Relaxed surfaces of Ti2SiN (P63/mmc)

Miller indices refer to the conventional cell with roughly a = 3.0 Å, c = 12.7 Å. A slab's termination, or an adsorbate's site, needn't be the most stable one. Unless it was free, the lattice is the bulk crystal's, which may come from another functional.

A (10-10) slab with H added as an adsorbate (1 H, 24 N, 24 Si and 48 Ti atoms), relaxed in r2SCAN with the first 48 atoms held:
97
Lattice="8.9115 0 0 0 12.8001 0 0 0 25.8477" pbc="T T F"
Si 1.485 3.2 6.289
Si 4.456 3.2 6.289
Si 7.426 3.2 6.289
Ti 0 1.212 7.114
Ti 2.971 1.212 7.114
Ti 5.941 1.212 7.114
Ti 0 5.188 7.114
Ti 2.971 5.188 7.114
Ti 5.941 5.188 7.114
N 1.485 6.448 7.741
N 4.456 6.448 7.741
N 7.426 6.448 7.741
N 1.485 12.752 7.741
N 4.456 12.752 7.741
N 7.426 12.752 7.741
Ti 0 7.549 8.643
Ti 2.971 7.549 8.643
Ti 5.941 7.549 8.643
Ti 0 11.651 8.643
Ti 2.971 11.651 8.643
Ti 5.941 11.651 8.643
Si 0 3.2 8.747
Si 2.971 3.2 8.747
Si 5.941 3.2 8.747
Si 1.485 9.6 9.405
Si 4.456 9.6 9.405
Si 7.426 9.6 9.405
Ti 1.485 1.141 9.553
Ti 4.456 1.141 9.553
Ti 7.426 1.141 9.553
Ti 1.485 5.26 9.553
Ti 4.456 5.26 9.553
Ti 7.426 5.26 9.553
N 0 6.444 10.378
N 2.971 6.444 10.378
N 5.941 6.444 10.378
N 0 12.756 10.378
N 2.971 12.756 10.378
N 5.941 12.756 10.378
Si 1.485 3.2 11.189
Si 4.456 3.2 11.189
Si 7.426 3.2 11.189
Ti 1.485 7.611 11.272
Ti 4.456 7.611 11.272
Ti 7.426 7.611 11.272
Ti 1.485 11.589 11.272
Ti 4.456 11.589 11.272
Ti 7.426 11.589 11.272
Ti 0 1.212 12.082
Ti 2.969 1.217 12.077
Ti 5.942 1.217 12.077
Ti 0 5.188 12.082
Ti 2.969 5.183 12.077
Ti 5.942 5.183 12.077
Si 0 9.6 12.152
Si 2.977 9.6 12.161
Si 5.935 9.6 12.161
N 1.485 0.042 12.971
N 7.427 0.042 12.971
N 4.456 0.055 12.968
N 4.456 6.345 12.968
N 1.485 6.358 12.971
N 7.427 6.358 12.971
Ti 2.979 7.532 13.785
Ti 5.933 7.532 13.785
Ti 0 7.56 13.787
Ti 0 11.64 13.787
Ti 2.979 11.668 13.785
Ti 5.933 11.668 13.785
Si 0 3.2 13.99
Si 2.952 3.2 13.972
Si 5.96 3.2 13.972
Si 1.521 9.6 14.518
Si 7.391 9.6 14.518
Si 4.456 9.6 14.613
Ti 1.481 1.111 14.723
Ti 4.456 1.135 14.722
Ti 7.431 1.111 14.723
Ti 1.481 5.289 14.723
Ti 4.456 5.265 14.722
Ti 7.431 5.289 14.723
N 2.959 0.025 15.619
N 5.952 0.025 15.619
N 0 6.424 15.599
N 2.959 6.375 15.619
N 5.952 6.375 15.619
N 0 12.776 15.599
Ti 4.456 7.609 16.246
Ti 1.484 7.697 16.221
Ti 7.427 7.697 16.221
Ti 1.484 11.503 16.221
Ti 7.427 11.503 16.221
Ti 4.456 11.591 16.246
Si 3.005 9.6 17.082
Si 5.906 9.6 17.082
Si 0 9.6 17.561
H 0 9.6 19.07

A (10-10) slab with H added as an adsorbate (1 H, 24 N, 24 Si and 48 Ti atoms), relaxed in r2SCAN with the first 48 atoms held:
97
Lattice="8.9115 0 0 0 12.8001 0 0 0 25.8477" pbc="T T F"
Si 1.485 3.2 6.289
Si 4.456 3.2 6.289
Si 7.426 3.2 6.289
Ti 0 1.212 7.114
Ti 2.971 1.212 7.114
Ti 5.941 1.212 7.114
Ti 0 5.188 7.114
Ti 2.971 5.188 7.114
Ti 5.941 5.188 7.114
N 1.485 6.448 7.741
N 4.456 6.448 7.741
N 7.426 6.448 7.741
N 1.485 12.752 7.741
N 4.456 12.752 7.741
N 7.426 12.752 7.741
Ti 0 7.549 8.643
Ti 2.971 7.549 8.643
Ti 5.941 7.549 8.643
Ti 0 11.651 8.643
Ti 2.971 11.651 8.643
Ti 5.941 11.651 8.643
Si 0 3.2 8.747
Si 2.971 3.2 8.747
Si 5.941 3.2 8.747
Si 1.485 9.6 9.405
Si 4.456 9.6 9.405
Si 7.426 9.6 9.405
Ti 1.485 1.141 9.553
Ti 4.456 1.141 9.553
Ti 7.426 1.141 9.553
Ti 1.485 5.26 9.553
Ti 4.456 5.26 9.553
Ti 7.426 5.26 9.553
N 0 6.444 10.378
N 2.971 6.444 10.378
N 5.941 6.444 10.378
N 0 12.756 10.378
N 2.971 12.756 10.378
N 5.941 12.756 10.378
Si 1.485 3.2 11.189
Si 4.456 3.2 11.189
Si 7.426 3.2 11.189
Ti 1.485 7.611 11.272
Ti 4.456 7.611 11.272
Ti 7.426 7.611 11.272
Ti 1.485 11.589 11.272
Ti 4.456 11.589 11.272
Ti 7.426 11.589 11.272
Ti 0 1.202 12.077
Ti 2.966 1.205 12.067
Ti 5.946 1.205 12.067
Ti 0 5.192 12.072
Ti 2.968 5.197 12.066
Ti 5.944 5.197 12.066
Si 0 9.6 12.146
Si 2.985 9.601 12.149
Si 5.927 9.601 12.148
N 1.48 0.03 12.966
N 7.432 0.03 12.966
N 4.456 0.057 12.956
N 4.456 6.343 12.964
N 1.481 6.37 12.968
N 7.431 6.37 12.968
Ti 2.985 7.537 13.807
Ti 5.927 7.537 13.807
Ti 0 7.571 13.808
Ti 0 11.613 13.821
Ti 2.985 11.662 13.8
Ti 5.927 11.662 13.8
Si 0 3.198 13.922
Si 2.913 3.2 13.893
Si 5.998 3.2 13.893
Si 1.594 9.591 14.515
Si 7.318 9.591 14.515
Ti 1.473 1.141 14.69
Ti 7.439 1.142 14.69
Ti 4.456 1.197 14.668
Ti 4.456 5.202 14.674
Ti 1.476 5.257 14.683
Ti 7.435 5.257 14.684
Si 4.456 9.599 14.749
N 0 0.038 15.603
N 2.978 0.097 15.595
N 5.935 0.097 15.595
N 0 6.34 15.579
N 2.971 6.319 15.599
N 5.941 6.319 15.599
Ti 1.501 7.608 16.235
Ti 7.41 7.608 16.236
Ti 1.539 11.57 16.189
Ti 7.373 11.57 16.189
Ti 4.456 7.492 16.277
Ti 4.456 11.71 16.267
Si 0 9.659 16.55
Si 3.199 9.597 17.123
Si 5.713 9.597 17.122
H 0 8.132 17.455

A (10-10) slab (24 N, 24 Si and 48 Ti atoms), relaxed in r2SCAN with the first 48 atoms held:
96
Lattice="8.9115 0 0 0 12.8001 0 0 0 25.8477" pbc="T T F"
Si 1.485 3.2 6.289
Si 4.456 3.2 6.289
Si 7.426 3.2 6.289
Ti 0 1.212 7.114
Ti 2.971 1.212 7.114
Ti 5.941 1.212 7.114
Ti 0 5.188 7.114
Ti 2.971 5.188 7.114
Ti 5.941 5.188 7.114
N 1.485 6.448 7.741
N 4.456 6.448 7.741
N 7.426 6.448 7.741
N 1.485 12.752 7.741
N 4.456 12.752 7.741
N 7.426 12.752 7.741
Ti 0 7.549 8.643
Ti 2.971 7.549 8.643
Ti 5.941 7.549 8.643
Ti 0 11.651 8.643
Ti 2.971 11.651 8.643
Ti 5.941 11.651 8.643
Si 0 3.2 8.747
Si 2.971 3.2 8.747
Si 5.941 3.2 8.747
Si 1.485 9.6 9.405
Si 4.456 9.6 9.405
Si 7.426 9.6 9.405
Ti 1.485 1.141 9.553
Ti 4.456 1.141 9.553
Ti 7.426 1.141 9.553
Ti 1.485 5.26 9.553
Ti 4.456 5.26 9.553
Ti 7.426 5.26 9.553
N 0 6.444 10.378
N 2.971 6.444 10.378
N 5.941 6.444 10.378
N 0 12.756 10.378
N 2.971 12.756 10.378
N 5.941 12.756 10.378
Si 1.485 3.2 11.189
Si 4.456 3.2 11.189
Si 7.426 3.2 11.189
Ti 1.485 7.611 11.272
Ti 4.456 7.611 11.272
Ti 7.426 7.611 11.272
Ti 1.485 11.589 11.272
Ti 4.456 11.589 11.272
Ti 7.426 11.589 11.272
Ti 0 1.209 12.074
Ti 2.97 1.209 12.073
Ti 5.941 1.209 12.073
Ti 0 5.191 12.074
Ti 2.97 5.191 12.073
Ti 5.941 5.191 12.073
Si 0 9.6 12.157
Si 2.971 9.6 12.162
Si 5.941 9.6 12.162
N 1.485 0.044 12.968
N 4.456 0.045 12.967
N 7.426 0.044 12.968
N 1.485 6.356 12.968
N 4.456 6.355 12.967
N 7.426 6.356 12.968
Ti 0 7.542 13.792
Ti 2.971 7.542 13.793
Ti 5.94 7.542 13.793
Ti 0 11.658 13.792
Ti 2.971 11.658 13.793
Ti 5.94 11.658 13.793
Si 0 3.2 13.933
Si 2.965 3.2 13.927
Si 5.947 3.2 13.927
Si 1.483 9.6 14.587
Si 4.456 9.6 14.601
Si 7.429 9.6 14.587
Ti 1.485 1.148 14.7
Ti 7.427 1.148 14.7
Ti 4.456 1.154 14.697
Ti 4.456 5.246 14.697
Ti 1.485 5.252 14.7
Ti 7.427 5.252 14.7
N 0 0.047 15.604
N 2.97 0.054 15.604
N 5.942 0.054 15.604
N 2.97 6.346 15.604
N 5.942 6.346 15.604
N 0 6.353 15.604
Ti 1.487 7.615 16.227
Ti 4.456 7.601 16.23
Ti 7.424 7.615 16.227
Ti 1.487 11.585 16.227
Ti 4.456 11.599 16.23
Ti 7.424 11.585 16.227
Si 0 9.6 17.039
Si 2.991 9.6 17.043
Si 5.92 9.6 17.043
